Relaxed structures: Pm-3m NiAl(110) on P-1 In4Sn3O12(001)

10 cells of NiAl(110) on 3 of In4Sn3O12(001), with [1-10] along [110]; the film is strained by +0.4% and −1.1% in the plane and +0.4% along its normal. The learned potential PET-MAD placed the film on the substrate, for up to three pairs of terminations. DFT then relaxed up to 6 Å on each side of the interface, with the rest of the substrate held and the rest of the film rigid, and the same atoms of each slab alone.

The strained slab of Pm-3m NiAl(110) alone (60 Al and 60 Ni atoms), relaxed in r2SCAN+rVV10:
120
Lattice="5.1666 6.1835 0 -13.3661 6.1835 0 0 0 24" pbc="T T F"
Al 1.708 2.505 6.837
Al -5.188 3.124 6.837
Al -0.448 4.36 6.837
Al -7.345 4.979 6.837
Al 4.291 5.597 6.837
Al -2.605 6.215 6.837
Al -9.502 6.834 6.837
Al 2.135 7.452 6.837
Al -4.762 8.07 6.837
Al -6.918 9.925 6.837
Ni -0.662 1.887 7.038
Ni -2.818 3.742 7.038
Ni 1.921 4.979 7.038
Ni -4.975 5.597 7.038
Ni -11.872 6.215 7.038
Ni -0.235 6.834 7.038
Ni -7.132 7.452 7.038
Ni -2.392 8.689 7.038
Ni -9.288 9.307 7.038
Ni -4.548 10.544 7.038
Al 0.416 0.959 8.947
Al -1.741 2.814 8.947
Al 2.999 4.051 8.947
Al -3.897 4.669 8.947
Al -10.794 5.287 8.947
Al 0.843 5.906 8.947
Al -6.054 6.524 8.947
Al -1.314 7.761 8.947
Al -8.21 8.379 8.947
Al -3.47 9.616 8.947
Ni -4.11 2.196 8.966
Ni 0.629 3.432 8.966
Ni -6.267 4.051 8.966
Ni -1.527 5.287 8.966
Ni -8.424 5.906 8.966
Ni 3.213 6.524 8.966
Ni -3.684 7.143 8.966
Ni -10.58 7.761 8.966
Ni -5.84 8.998 8.966
Ni -7.997 10.853 8.966
Ni -0.663 1.886 10.962
Al 1.707 2.505 10.982
Al -5.189 3.123 10.982
Ni -2.819 3.741 10.962
Al -0.449 4.359 10.982
Al -7.346 4.978 10.982
Ni 1.921 4.978 10.962
Ni -4.976 5.596 10.962
Al 4.291 5.596 10.982
Ni -11.872 6.215 10.962
Al -2.606 6.215 10.982
Al -9.502 6.833 10.982
Ni -0.236 6.833 10.962
Ni -7.132 7.451 10.962
Al 2.134 7.451 10.982
Al -4.762 8.07 10.982
Ni -2.392 8.688 10.962
Ni -9.289 9.306 10.962
Al -6.919 9.925 10.982
Ni -4.549 10.543 10.962
Al 0.415 0.959 13.005
Ni -4.111 2.195 13.014
Al -1.741 2.814 13.005
Ni 0.629 3.432 13.014
Ni -6.267 4.05 13.014
Al 2.999 4.05 13.005
Al -3.898 4.669 13.005
Al -10.794 5.287 13.005
Ni -1.527 5.287 13.014
Ni -8.424 5.905 13.014
Al 0.842 5.905 13.005
Al -6.054 6.524 13.005
Ni 3.213 6.523 13.014
Ni -3.684 7.142 13.014
Ni -10.58 7.76 13.014
Al -1.314 7.76 13.005
Al -8.211 8.379 13.005
Ni -5.84 8.997 13.014
Al -3.471 9.616 13.005
Ni -7.997 10.852 13.014
Ni -0.663 1.887 14.987
Al 1.707 2.506 15.04
Al -5.189 3.124 15.04
Ni -2.819 3.742 14.987
Al -0.449 4.361 15.04
Al -7.346 4.979 15.04
Ni 1.921 4.979 14.987
Ni -4.976 5.597 14.987
Al 4.291 5.597 15.04
Ni -11.872 6.215 14.987
Al -2.606 6.216 15.04
Al -9.502 6.834 15.04
Ni -0.236 6.834 14.987
Ni -7.132 7.452 14.987
Al 2.134 7.452 15.04
Al -4.763 8.071 15.04
Ni -2.392 8.689 14.987
Ni -9.289 9.307 14.987
Al -6.919 9.926 15.04
Ni -4.549 10.544 14.987
Ni -4.108 2.199 16.967
Ni 0.632 3.436 16.967
Ni -6.264 4.054 16.967
Ni -1.524 5.291 16.967
Ni -8.421 5.909 16.967
Ni 3.216 6.528 16.967
Ni -3.681 7.146 16.967
Ni -10.577 7.764 16.967
Ni -5.837 9.001 16.967
Ni -7.994 10.856 16.967
Al 0.418 0.963 17.11
Al -1.739 2.818 17.11
Al 3.001 4.054 17.11
Al -3.895 4.673 17.11
Al -10.792 5.291 17.11
Al 0.845 5.91 17.11
Al -6.052 6.528 17.11
Al -1.312 7.765 17.11
Al -8.208 8.383 17.11
Al -3.468 9.62 17.11

The interface (60 Al, 48 In, 60 Ni, 144 O and 36 Sn atoms), relaxed in r2SCAN+rVV10:
348
Lattice="5.1666 6.1835 0 -13.3661 6.1835 0 0 0 50.4" pbc="T T F"
O -7.908 5.146 7.563
O -1.73 5.146 7.563
O -8.919 11.33 7.563
O -11.56 6.696 7.818
O -5.382 6.696 7.818
O 0.795 6.696 7.818
In -9.637 5.996 7.951
In -3.459 5.996 7.951
In 2.718 5.996 7.951
O -2.271 2.102 8.364
O -9.46 8.286 8.364
O -3.282 8.286 8.364
Sn -4.256 2.302 8.739
Sn 1.922 2.302 8.739
Sn -5.267 8.485 8.739
O -4.709 4.237 8.89
O 1.469 4.237 8.89
O -5.72 10.421 8.89
In -6.693 5.463 9.181
In -0.515 5.463 9.181
In -7.704 11.647 9.181
O 0.368 1.51 9.76
O -6.821 7.693 9.76
O -0.643 7.693 9.76
O -9.058 6.157 10.033
O -2.88 6.157 10.033
O 3.297 6.157 10.033
Sn -1.524 1.959 10.278
Sn -8.713 8.143 10.278
Sn -2.535 8.143 10.278
O -7.365 3.924 10.632
O -1.188 3.924 10.632
O -8.376 10.108 10.632
O -3.507 2.463 10.739
O -10.696 8.646 10.739
O -4.518 8.646 10.739
In -3.836 4.613 11.034
In 2.342 4.613 11.034
In -4.847 10.797 11.034
O -11.844 5.729 11.249
O -5.666 5.729 11.249
O 0.511 5.729 11.249
In -12.052 7.653 12.101
In -5.874 7.653 12.101
In 0.304 7.653 12.101
O -0.84 1.75 12.211
O -8.028 7.933 12.211
O -1.851 7.933 12.211
Sn -6.798 4.428 12.573
Sn -0.62 4.428 12.573
Sn -7.809 10.612 12.573
O -4.955 3.585 12.739
O 1.222 3.585 12.739
O -8.795 5.096 12.693
O -2.617 5.096 12.693
O 3.561 5.096 12.693
O -5.966 9.768 12.739
O -3.315 1.538 13.691
O -12.842 6.21 13.736
O -6.664 6.21 13.736
O -0.486 6.21 13.736
O -10.503 7.721 13.691
O -4.326 7.721 13.691
Sn -1.483 0.689 13.838
Sn -8.671 6.873 13.838
Sn -2.494 6.873 13.838
O -7.43 3.447 14.284
O -1.253 3.447 14.284
In -3.426 3.617 14.348
In 2.752 3.617 14.348
O -8.441 9.631 14.284
In -4.437 9.801 14.348
O -9.826 5.559 15.118
O -3.649 5.559 15.118
O 2.529 5.559 15.118
In -11.687 6.755 15.43
In -5.51 6.755 15.43
In 0.668 6.755 15.43
O -4.77 2.712 15.695
O 1.407 2.712 15.695
O -5.781 8.895 15.695
O -0.872 1.214 15.764
O -8.061 7.397 15.764
O -1.883 7.397 15.764
Sn -6.68 3.192 16.205
Sn -0.502 3.192 16.205
Sn -7.691 9.376 16.205
O -6.454 5.202 16.583
O -0.277 5.202 16.583
O -7.465 11.385 16.583
O -2.438 3.563 16.829
O -9.626 9.746 16.829
O -3.449 9.746 16.829
In -8.811 5.768 17.018
In -2.633 5.768 17.018
In 3.545 5.768 17.018
O -10.654 7.008 17.338
O -4.476 7.008 17.338
O 1.702 7.008 17.338
Sn -3.774 2.673 18.144
O -5.862 2.927 18.09
O 0.315 2.927 18.09
Sn -10.963 8.856 18.144
Sn -4.785 8.856 18.144
O -6.873 9.111 18.09
In -11.936 5.586 18.626
In -5.759 5.586 18.626
In 0.419 5.586 18.626
O -10.047 4.69 18.803
O -3.869 4.69 18.803
O 2.308 4.69 18.803
O -7.839 6.209 18.807
O -1.661 6.209 18.807
O 4.517 6.209 18.807
O -2.318 2.848 19.704
O -11.715 7.512 19.7
O -5.538 7.512 19.7
O 0.64 7.512 19.7
O -9.507 9.031 19.704
O -3.329 9.031 19.704
In -0.429 1.951 19.881
In -7.617 8.135 19.881
In -1.44 8.135 19.881
O -6.503 4.611 20.417
O -0.325 4.611 20.417
Sn -8.591 4.865 20.364
Sn -2.413 4.865 20.364
Sn 3.765 4.865 20.364
O -7.514 10.794 20.417
O -8.9 6.713 21.17
O -2.722 6.713 21.17
O 3.455 6.713 21.17
In -3.554 1.77 21.489
In -10.743 7.953 21.489
In -4.565 7.953 21.489
O -3.75 3.975 21.678
O 2.428 3.975 21.678
O -4.761 10.158 21.678
O 0.267 2.336 21.924
O -6.922 8.519 21.924
O -0.744 8.519 21.924
Sn -5.685 4.346 22.303
Sn 0.493 4.346 22.303
Sn -6.696 10.529 22.303
O -11.493 6.324 22.743
O -5.316 6.324 22.743
O 0.862 6.324 22.743
O -7.595 4.826 22.812
O -1.417 4.826 22.812
O -8.606 11.009 22.812
In -0.678 0.782 23.077
In -7.866 6.966 23.077
In -1.689 6.966 23.077
O -2.539 1.979 23.389
O -9.727 8.162 23.389
O -3.55 8.162 23.389
In -2.762 3.92 24.159
O -4.935 4.09 24.223
O 1.243 4.09 24.223
In -9.95 10.104 24.159
In -3.773 10.104 24.159
O -5.946 10.274 24.223
Sn -10.882 6.848 24.669
Sn -4.705 6.848 24.669
Sn 1.473 6.848 24.669
O 0.477 1.328 24.771
O -9.05 6 24.817
O -2.873 6 24.817
O 3.305 6 24.817
O -6.712 7.511 24.771
O -0.534 7.511 24.771
O -7.366 3.928 25.746
O -3.559 2.45 25.809
O -1.246 3.981 25.795
O -10.78 8.641 25.84
O -4.578 8.615 25.816
O -8.42 10.13 25.765
Sn -5.54 3.112 25.92
Sn 0.586 3.109 25.897
Sn -6.593 9.281 25.901
O -5.314 5.846 26.364
O -11.532 5.886 26.36
O 0.807 5.888 26.4
In -7.495 6.026 26.406
In 4.83 6.027 26.419
In -1.35 6.08 26.393
O -0.547 1.799 27.178
O -7.776 7.957 27.207
O -1.472 8.004 27.251
In -2.424 3.055 27.487
In -9.593 9.193 27.504
In -3.364 9.158 27.459
O -8.913 5.053 27.57
O 3.447 5.111 27.716
O -6.051 9.815 27.825
O -4.831 3.64 27.88
O 1.132 3.682 27.877
O -2.636 5.25 27.864
Sn -10.728 5.564 28.241
Sn -4.57 5.641 28.301
Sn 1.598 5.611 28.312
O 1.879 7.589 28.599
O -10.689 7.651 28.642
O -4.482 7.681 28.624
O -12.687 5.887 28.843
O -6.519 5.889 28.827
In 0.545 2.002 28.992
In -6.752 8.234 29.088
O -0.275 6.09 29.156
In -0.448 8.276 29.173
O -1.469 3.277 29.38
O -2.415 9.346 29.434
O -8.697 9.361 29.475
O -9.728 5.468 30.058
Sn -7.666 5.077 30.327
Sn -1.614 5.08 30.33
O 2.59 5.377 30.281
O -3.781 5.558 30.324
Sn -8.605 11.232 30.33
In -2.464 1.7 30.533
In -9.81 7.69 30.592
In -3.841 8.133 30.589
O -7.724 7.15 30.742
O -0.227 1.324 30.761
O -4.54 2.271 30.979
O -5.963 8.906 30.98
O -1.559 7.407 31.454
O 1.096 3.506 31.762
Al 2.214 4.984 32.08
Al -4.481 5.572 32.116
Al 0.167 7.146 32.249
Al -6.617 7.58 32.16
Al -0.024 2.07 32.391
Ni -0.243 4.713 32.607
Ni -6.855 4.999 32.723
Al -11.367 6.137 32.728
Ni -10.935 8.505 32.736
Al -1.943 8.723 32.707
Ni -4.73 3.29 32.826
Al -2.373 3.679 32.828
Al -9.197 4.319 32.814
Ni -6.383 9.938 32.795
Ni -8.619 11.693 32.779
Ni -2.457 1.258 32.947
Ni -2.234 6.155 32.939
Al -8.766 9.356 32.855
Ni -9.008 6.847 32.97
Ni -4.234 7.968 32.995
Ni 1.298 5.939 34.431
Ni 0.868 1.037 34.533
Ni 3.385 4.139 34.633
Ni -5.56 6.529 34.577
Ni -0.766 7.769 34.646
Ni -7.601 8.302 34.621
Ni -1.161 2.788 34.693
Al 1.124 3.482 34.693
Ni -3.466 4.737 34.667
Al -3.624 2.233 34.769
Al -5.78 4.075 34.755
Ni -10.315 5.309 34.753
Al -1.034 5.293 34.791
Al -7.896 5.872 34.782
Al 3.726 6.517 34.795
Al -10.092 7.799 34.831
Al -5.33 9.025 34.806
Ni -2.937 9.585 34.791
Al -7.504 10.858 34.764
Al -3.159 7.149 34.873
Al -0.13 1.903 36.741
Al -2.313 3.76 36.733
Al 2.396 5.02 36.714
Al -4.477 5.626 36.748
Al -11.388 6.257 36.74
Al 0.293 6.845 36.712
Al -6.608 7.457 36.739
Al -8.782 9.332 36.713
Ni -2.506 1.302 36.789
Ni -4.665 3.153 36.769
Al -9.211 4.387 36.776
Ni 0.049 4.364 36.761
Ni -6.83 4.988 36.77
Ni -2.079 6.218 36.807
Ni -8.985 6.863 36.77
Ni -4.245 8.108 36.821
Al -1.85 8.69 36.774
Ni -11.141 8.751 36.793
Ni -6.429 9.944 36.771
Ni -8.586 11.79 36.777
Al -3.601 2.217 38.79
Ni -1.231 2.835 38.799
Al 1.139 3.454 38.79
Al -5.758 4.072 38.79
Ni -3.387 4.69 38.799
Ni -10.284 5.309 38.799
Al -1.018 5.309 38.79
Al -7.914 5.927 38.79
Ni 1.353 5.927 38.799
Ni -5.544 6.545 38.799
Al 3.722 6.546 38.79
Ni -12.44 7.163 38.799
Al -3.175 7.164 38.79
Al -10.071 7.782 38.79
Ni -0.804 7.782 38.799
Ni -7.7 8.4 38.799
Al -5.331 9.019 38.79
Ni -2.961 9.637 38.799
Ni -9.857 10.255 38.799
Al -7.488 10.874 38.79
Ni -2.522 1.29 40.772
Al -0.153 1.909 40.825
Ni -4.679 3.146 40.772
Al -2.309 3.764 40.825
Al -9.206 4.382 40.825
Ni 0.061 4.382 40.772
Ni -6.836 5.001 40.772
Al 2.431 5.001 40.825
Al -4.466 5.619 40.825
Al -11.362 6.237 40.825
Ni -2.096 6.237 40.772
Ni -8.992 6.856 40.772
Al 0.274 6.856 40.825
Al -6.622 7.474 40.825
Ni -4.252 8.092 40.772
Ni -11.149 8.711 40.772
Al -1.883 8.711 40.825
Al -8.779 9.329 40.825
Ni -6.409 9.947 40.772
Ni -8.566 11.803 40.772
Ni -1.228 2.84 42.752
Ni -3.384 4.695 42.752
Ni -10.281 5.313 42.752
Ni 1.356 5.931 42.752
Ni -5.541 6.55 42.752
Ni -12.437 7.168 42.752
Ni -0.801 7.786 42.752
Ni -7.697 8.405 42.752
Ni -2.957 9.641 42.752
Ni -9.854 10.26 42.752
Al -3.599 2.221 42.895
Al 1.141 3.458 42.895
Al -5.755 4.076 42.895
Al -1.015 5.313 42.895
Al -7.912 5.931 42.895
Al 3.725 6.55 42.895
Al -3.172 7.168 42.895
Al -10.068 7.787 42.895
Al -5.328 9.023 42.895
Al -7.485 10.878 42.895

The interface (60 Al, 48 In, 60 Ni, 144 O and 36 Sn atoms), relaxed in r2SCAN+rVV10:
348
Lattice="5.1666 6.1835 0 -13.3661 6.1835 0 0 0 50.4" pbc="T T F"
O -9.258 6.325 7.252
O -3.081 6.325 7.252
O 3.097 6.325 7.252
Sn -1.984 1.909 7.997
O -3.868 2.599 8.025
Sn -9.173 8.092 7.997
Sn -2.995 8.092 7.997
O -11.057 8.782 8.025
O -4.879 8.782 8.025
O -7.559 3.777 8.147
O -1.381 3.777 8.147
O -8.569 9.961 8.147
In -9.957 4.721 8.428
In -3.779 4.721 8.428
In 2.399 4.721 8.428
O -11.799 5.727 8.807
O -5.621 5.727 8.807
O 0.556 5.727 8.807
O -0.847 1.602 9.632
In -12.066 7.658 9.591
In -5.889 7.658 9.591
In 0.289 7.658 9.591
O -8.036 7.786 9.632
O -1.858 7.786 9.632
Sn -6.777 4.452 9.989
Sn -0.599 4.452 9.989
Sn -7.788 10.636 9.989
O -8.795 5.099 10.157
O -2.618 5.099 10.157
O 3.56 5.099 10.157
O -4.983 3.542 10.252
O 1.194 3.542 10.252
O -5.994 9.726 10.252
O -3.283 1.539 11.109
O -10.472 7.723 11.109
O -4.294 7.723 11.109
O -12.842 6.222 11.218
O -6.665 6.222 11.218
O -0.487 6.222 11.218
Sn -8.667 6.831 11.344
Sn -2.489 6.831 11.344
Sn 3.688 6.831 11.344
O -7.442 3.483 11.742
O -1.264 3.483 11.742
O -8.452 9.666 11.742
In -3.429 3.615 11.798
In 2.749 3.615 11.798
In -4.44 9.799 11.798
O -9.839 5.556 12.592
O -3.661 5.556 12.592
O 2.516 5.556 12.592
In -11.687 6.755 12.897
In -5.51 6.755 12.897
In 0.668 6.755 12.897
O -0.872 1.214 13.231
O -4.77 2.712 13.162
O 1.407 2.712 13.162
O -8.061 7.397 13.231
O -1.883 7.397 13.231
O -5.781 8.895 13.162
Sn -6.68 3.192 13.671
Sn -0.502 3.192 13.671
Sn -7.691 9.376 13.671
O -6.454 5.202 14.05
O -0.277 5.202 14.05
O -7.465 11.385 14.05
O -2.438 3.563 14.296
O -9.626 9.746 14.296
O -3.449 9.746 14.296
In -8.811 5.768 14.485
In -2.633 5.768 14.485
In 3.545 5.768 14.485
O -10.654 7.008 14.804
O -4.476 7.008 14.804
O 1.702 7.008 14.804
Sn -3.774 2.673 15.611
O -5.862 2.927 15.557
O 0.315 2.927 15.557
Sn -10.963 8.856 15.611
Sn -4.785 8.856 15.611
O -6.873 9.111 15.557
In -11.936 5.586 16.093
In -5.759 5.586 16.093
In 0.419 5.586 16.093
O -10.047 4.69 16.27
O -3.869 4.69 16.27
O 2.308 4.69 16.27
O -7.839 6.209 16.274
O -1.661 6.209 16.274
O 4.517 6.209 16.274
O -2.318 2.848 17.171
O -11.715 7.512 17.167
O -5.538 7.512 17.167
O 0.64 7.512 17.167
O -9.507 9.031 17.171
O -3.329 9.031 17.171
In -0.429 1.951 17.348
In -7.617 8.135 17.348
In -1.44 8.135 17.348
Sn -8.591 4.865 17.83
Sn -2.413 4.865 17.83
Sn 3.765 4.865 17.83
O -6.503 4.611 17.884
O -0.325 4.611 17.884
O -7.514 10.794 17.884
O -8.9 6.713 18.637
O -2.722 6.713 18.637
O 3.455 6.713 18.637
In -3.554 1.77 18.956
In -10.743 7.953 18.956
In -4.565 7.953 18.956
O -3.75 3.975 19.145
O 2.428 3.975 19.145
O -4.761 10.158 19.145
O 0.267 2.336 19.391
O -6.922 8.519 19.391
O -0.744 8.519 19.391
Sn -5.685 4.346 19.77
Sn 0.493 4.346 19.77
Sn -6.696 10.529 19.77
O -11.493 6.324 20.21
O -5.316 6.324 20.21
O 0.862 6.324 20.21
O -7.595 4.826 20.279
O -1.417 4.826 20.279
O -8.606 11.009 20.279
In -0.678 0.782 20.544
In -7.866 6.966 20.544
In -1.689 6.966 20.544
O -2.539 1.979 20.856
O -9.727 8.162 20.856
O -3.55 8.162 20.856
In -2.762 3.92 21.626
In -9.95 10.104 21.626
In -3.773 10.104 21.626
O -4.935 4.09 21.69
O 1.243 4.09 21.69
O -5.946 10.274 21.69
Sn -10.882 6.848 22.136
Sn -4.705 6.848 22.136
Sn 1.473 6.848 22.136
O 0.477 1.328 22.238
O -6.712 7.511 22.238
O -0.534 7.511 22.238
O -9.05 6 22.284
O -2.873 6 22.284
O 3.305 6 22.284
O -7.41 3.953 23.235
O -1.232 3.953 23.235
O -8.421 10.136 23.235
O -3.57 2.441 23.281
O -10.759 8.625 23.281
O -4.581 8.625 23.281
Sn -5.578 3.104 23.383
Sn 0.6 3.104 23.383
Sn -6.589 9.287 23.383
O -11.525 5.862 23.829
O -5.347 5.862 23.829
O 0.83 5.862 23.829
In -7.521 6.032 23.893
In -1.343 6.032 23.893
In 4.834 6.032 23.893
O -0.555 1.79 24.663
O -7.743 7.973 24.663
O -1.566 7.973 24.663
In -2.416 2.986 24.975
In -9.604 9.17 24.975
In -3.427 9.17 24.975
O -8.865 5.126 25.24
O -2.688 5.126 25.24
O 3.49 5.126 25.24
O -4.967 3.628 25.309
O 1.211 3.628 25.309
O -5.978 9.812 25.309
Sn -10.775 5.611 25.726
Sn -4.611 5.614 25.733
Sn 1.58 5.608 25.723
O -4.392 7.62 26.145
O 1.806 7.607 26.147
O -10.575 7.619 26.151
O -0.36 6.017 26.382
O -12.688 5.965 26.457
O -6.533 5.988 26.477
In -6.717 8.197 26.545
In 0.465 2.006 26.56
In -0.554 8.208 26.554
O -1.4 3.206 26.889
O -8.582 9.349 26.928
O -2.434 9.378 26.932
Sn -1.725 5.085 27.606
O 2.438 5.232 27.552
O -3.777 5.34 27.587
O -9.944 5.353 27.607
Sn -7.883 5.043 27.727
Sn -8.887 11.214 27.687
In -2.68 1.78 28.183
In -9.92 7.875 28.225
In -3.719 7.939 28.221
O -0.797 0.873 28.436
O -4.783 2.479 28.354
O 1.356 2.451 28.397
O -5.816 8.662 28.361
O -1.808 7.081 28.505
O -7.998 7.009 28.572
O -0.338 5.107 29.131
O -2.554 3.725 29.224
O -6.521 4.981 29.334
O -9.766 9.79 29.286
O -3.62 9.895 29.315
In -4.505 4.479 29.439
In 1.663 4.497 29.379
In -5.587 10.723 29.425
O -7.635 11.275 29.385
O 1.779 6.686 29.792
Sn -0.154 7.238 29.81
Sn 0.69 1.125 29.895
O -10.744 6.73 29.924
O -4.486 6.719 29.877
Sn -6.399 7.302 29.865
In -1.332 4.044 30.836
O 0.75 3.214 30.906
O -6.345 9.211 30.873
O -4.994 2.805 30.984
In -7.548 3.921 30.957
In -8.606 9.963 30.951
O -0.624 6.243 31.51
O -7.181 6.515 31.545
O -0.309 0.525 31.637
Al -4.124 2.771 32.629
Al -5.821 9.554 32.644
Al -1.868 0.892 32.72
Al 0.816 3.843 32.727
Al -8.414 6.495 32.876
Al -1.526 5.905 33.016
Ni 1.001 6.344 33.031
Al -3.711 7.67 32.961
Al -10.486 8.239 33.042
Ni -1.779 3.389 33.147
Ni 3.114 4.56 33.123
Ni -1.47 8.523 33.143
Al -7.892 11.55 33.061
Ni -8.661 4.017 33.169
Al -6.18 4.704 33.222
Ni -3.841 5.214 33.186
Ni -10.682 5.775 33.185
Ni -6.008 7.111 33.184
Ni -8.24 9.06 33.25
Ni 0.547 1.535 33.264
Ni -3.005 1.825 34.871
Al -0.181 7.388 34.933
Ni 1.738 3.056 34.994
Ni -5.094 3.62 35.011
Ni -0.377 4.906 34.952
Al 1.967 5.539 35.008
Ni 4.31 6.184 35.01
Ni -2.563 6.811 35.024
Ni -4.757 8.66 34.964
Ni -6.871 10.469 35.04
Al -0.646 2.46 35.064
Al -2.764 4.303 35.098
Al -9.684 4.919 35.123
Ni -7.362 5.595 35.06
Al -4.931 6.179 35.102
Al -11.805 6.763 35.118
Ni -9.437 7.405 35.082
Al -7.092 8.027 35.077
Al -2.377 9.281 35.127
Al -9.278 9.9 35.15
Al -1.933 0.925 37.042
Al -4.051 2.738 37.045
Al -1.47 5.853 37.045
Ni 0.878 6.472 37.022
Ni -1.248 8.302 37.043
Ni 0.438 1.527 37.086
Ni -1.688 3.397 37.101
Ni -8.59 4.012 37.111
Al 0.668 4.003 37.05
Al -6.216 4.606 37.063
Ni 3.014 4.653 37.077
Ni -3.848 5.228 37.072
Ni -10.766 5.848 37.094
Al -8.388 6.479 37.106
Ni -6.015 7.078 37.092
Al -3.647 7.719 37.065
Al -10.553 8.34 37.081
Ni -8.169 8.951 37.09
Al -5.795 9.553 37.075
Al -7.971 11.426 37.078
Ni -2.992 1.837 39.111
Al -0.622 2.456 39.103
Ni 1.748 3.074 39.111
Ni -5.148 3.692 39.111
Al -2.779 4.311 39.103
Al -9.675 4.929 39.103
Ni -0.408 4.929 39.111
Ni -7.305 5.547 39.111
Al 1.961 5.548 39.103
Al -4.936 6.166 39.103
Ni 4.331 6.166 39.111
Al -11.832 6.785 39.103
Ni -2.565 6.784 39.111
Ni -9.462 7.402 39.111
Al -0.196 7.403 39.103
Al -7.092 8.021 39.103
Ni -4.722 8.639 39.111
Al -2.352 9.258 39.103
Al -9.249 9.876 39.103
Ni -6.878 10.494 39.111
Al -1.914 0.911 41.138
Ni 0.456 1.529 41.085
Al -4.07 2.766 41.138
Ni -1.7 3.384 41.085
Ni -8.597 4.003 41.085
Al 0.669 4.003 41.138
Al -6.227 4.621 41.138
Ni 3.04 4.621 41.085
Ni -3.857 5.239 41.085
Ni -10.753 5.858 41.085
Al -1.487 5.858 41.138
Al -8.384 6.476 41.138
Ni 0.883 6.476 41.085
Ni -6.013 7.095 41.085
Al -3.644 7.713 41.138
Al -10.54 8.331 41.138
Ni -1.274 8.331 41.085
Ni -8.17 8.95 41.085
Al -5.8 9.568 41.138
Al -7.957 11.423 41.138
Ni -2.989 1.842 43.065
Ni 1.751 3.078 43.065
Ni -5.145 3.697 43.065
Ni -0.405 4.934 43.065
Ni -7.302 5.552 43.065
Ni 4.335 6.17 43.065
Ni -2.562 6.789 43.065
Ni -9.458 7.407 43.065
Ni -4.719 8.644 43.065
Ni -6.875 10.499 43.065
Al -0.62 2.46 43.208
Al -2.776 4.315 43.208
Al -9.673 4.934 43.208
Al 1.964 5.552 43.208
Al -4.933 6.17 43.208
Al -11.829 6.789 43.208
Al -0.193 7.407 43.208
Al -7.09 8.025 43.208
Al -2.35 9.262 43.208
Al -9.246 9.88 43.208
